Relaxed structures: Fm-3m Co(100) on Pm-3m LaMg(100)

5 cells of Co(100) on 2 of LaMg(100), with [031] along [011]; the film is strained by +1.2% and +1.2% in the plane and −1.3% along its normal. The learned potential PET-MAD placed the film on the substrate, for up to three pairs of terminations. DFT then relaxed up to 6 Å on each side of the interface, with the rest of the substrate held and the rest of the film rigid, and the same atoms of each slab alone.

The interface (Co35La6Mg6), relaxed in r2SCAN+rVV10:
47
Lattice="3.9634 3.9634 0 -3.9634 3.9634 0 0 0 35.84" pbc="T T F"
Mg -1.98 5.938 6.67
Mg 1.984 5.938 6.67
La 0 3.959 8.645
La 0 7.923 8.645
Mg -1.979 1.979 10.629
Mg -1.979 5.942 10.629
La 0.002 3.962 12.598
La 0.002 7.924 12.598
Mg -1.982 5.943 14.437
Mg -1.978 1.98 14.489
La 0.001 3.962 16.591
La 0 7.923 16.591
Co -1.974 1.992 18.74
Co 0.45 1.253 18.895
Co 1.25 3.535 18.897
Co -1.232 4.416 18.897
Co -0.431 6.697 18.898
Co -0.412 2.793 20.542
Co -2.773 3.554 20.543
Co 2.791 4.396 20.543
Co 0.429 5.156 20.544
Co 1.99 1.993 20.63
Co 0.397 1.193 22.271
Co -1.973 1.993 22.278
Co 1.19 3.587 22.271
Co -1.172 4.362 22.271
Co -0.379 6.757 22.271
Co 1.991 1.993 23.992
Co -0.387 2.786 23.992
Co -2.766 3.578 23.992
Co 2.783 4.371 23.992
Co 0.405 5.164 23.992
Co 0.405 1.2 25.72
Co -1.973 1.993 25.72
Co 1.198 3.578 25.72
Co -1.18 4.371 25.72
Co -0.387 6.749 25.72
Co 1.991 1.993 27.447
Co -0.387 2.786 27.447
Co -2.766 3.578 27.447
Co 2.783 4.371 27.447
Co 0.405 5.164 27.447
Co 0.405 1.2 29.175
Co -1.973 1.993 29.175
Co 1.198 3.578 29.175
Co -1.18 4.371 29.175
Co -0.387 6.749 29.175

The strained slab of Fm-3m Co(100) alone (Co35), relaxed in r2SCAN+rVV10:
35
Lattice="3.9634 3.9634 0 -3.9634 3.9634 0 0 0 24" pbc="T T F"
Co 0.404 1.199 6.875
Co -1.974 1.991 6.875
Co 1.197 3.577 6.875
Co -1.181 4.369 6.875
Co -0.388 6.748 6.875
Co 1.99 1.992 8.55
Co -0.388 2.784 8.55
Co -2.766 3.577 8.55
Co 2.782 4.37 8.55
Co 0.404 5.162 8.55
Co 0.404 1.199 10.28
Co -1.974 1.991 10.28
Co 1.197 3.577 10.28
Co -1.181 4.37 10.28
Co -0.388 6.748 10.28
Co 1.99 1.992 12
Co -0.388 2.784 12
Co -2.766 3.577 12
Co 2.782 4.37 12
Co 0.404 5.162 12
Co 0.404 1.199 13.728
Co -1.974 1.991 13.728
Co 1.197 3.577 13.728
Co -1.181 4.369 13.728
Co -0.388 6.748 13.728
Co 1.99 1.992 15.455
Co -0.388 2.784 15.455
Co -2.766 3.577 15.455
Co 2.782 4.37 15.455
Co 0.404 5.162 15.455
Co 0.404 1.199 17.183
Co -1.974 1.991 17.183
Co 1.197 3.577 17.183
Co -1.181 4.369 17.183
Co -0.388 6.748 17.183

The interface (Co35La6Mg6), relaxed in r2SCAN+rVV10:
47
Lattice="3.9634 3.9634 0 -3.9634 3.9634 0 0 0 34.56" pbc="T T F"
La -0.004 3.962 6.766
La 3.96 3.962 6.766
Mg 1.98 1.981 8.61
Mg 1.98 5.944 8.61
La -0.005 3.964 10.578
La 3.959 3.964 10.578
Mg 1.708 5.802 12.609
Mg -1.714 6.093 12.607
La 0.223 0.458 14.538
La -0.227 3.516 14.537
Mg 1.435 5.623 15.695
Mg -1.441 6.278 15.695
Co -0.399 4.746 17.516
Co 0.393 7.156 17.516
Co 1.095 1.57 17.567
Co -1.102 2.405 17.568
Co 1.979 3.969 17.569
Co -1.985 3.97 19.219
Co 1.194 5.566 19.223
Co -1.2 6.336 19.224
Co -0.401 0.776 19.253
Co 0.395 3.199 19.252
Co 1.192 1.589 20.933
Co -1.198 2.386 20.933
Co 1.978 3.97 20.936
Co -0.4 4.769 20.933
Co 0.394 7.134 20.933
Co -0.4 0.799 22.654
Co 0.393 3.177 22.654
Co -1.985 3.97 22.654
Co 1.186 5.555 22.654
Co -1.192 6.348 22.654
Co 1.186 1.592 24.382
Co -1.192 2.384 24.382
Co 1.978 3.97 24.382
Co -0.4 4.762 24.382
Co 0.393 7.14 24.382
Co -0.4 0.799 26.11
Co 0.393 3.177 26.11
Co -1.985 3.97 26.11
Co 1.186 5.555 26.11
Co -1.192 6.348 26.11
Co 1.186 1.592 27.837
Co -1.192 2.384 27.837
Co 1.978 3.97 27.837
Co -0.4 4.762 27.837
Co 0.393 7.14 27.837
